Relaxed surfaces of WAsGe (C2/m)

Miller indices refer to the conventional cell with roughly a = 9.2 Å, b = 3.3 Å, c = 7.7 Å, beta = 120.0°. A slab's termination, or an adsorbate's site, needn't be the most stable one. Unless it was free, the lattice is the bulk crystal's, which may come from another functional.

A (20-1) slab (6 As, 6 Ge and 6 W atoms), relaxed in r2SCAN:
18
Lattice="3.2888 0 0 1.6444 6.8227 0 0 0 26.4813" pbc="T T F"
As 3.289 1.165 7.279
Ge 1.644 4.147 7.768
W 3.289 6.131 8.265
W 1.644 1.941 9.236
Ge 3.289 3.934 9.806
As 3.289 0.034 10.086
As 1.644 1.847 11.883
Ge 3.289 4.728 12.179
W 1.644 6.736 12.709
W 3.289 2.577 13.773
Ge 1.644 4.585 14.302
As 1.644 0.643 14.599
As 3.289 2.456 16.395
Ge 1.644 5.379 16.675
W 1.644 0.549 17.245
W 1.644 3.182 18.216
Ge 3.289 5.166 18.713
As 3.289 1.326 19.203

A (10-1) slab (8 As, 8 Ge and 8 W atoms), relaxed in r2SCAN:
24
Lattice="3.2888 0 0 0 8.7094 0 0 0 28.2977" pbc="T T F"
As 0 2.599 7.375
Ge 0 6.138 8.195
W 1.644 4.257 8.679
W 1.644 1.47 9.096
Ge 0 8.193 9.604
As 0 3.029 10.342
As 1.644 5.536 10.919
Ge 1.644 0.454 11.583
W 0 7.177 12.119
W 0 4.33 12.623
Ge 1.644 2.35 13.208
As 1.644 5.953 13.839
As 0 8.432 14.459
Ge 0 3.325 15.09
W 1.644 1.345 15.675
W 1.644 7.207 16.178
Ge 0 5.221 16.715
As 0 0.139 17.379
As 1.644 2.647 17.956
Ge 1.644 6.192 18.693
W 0 4.205 19.202
W 0 1.419 19.619
Ge 1.644 8.247 20.103
As 1.644 3.077 20.922
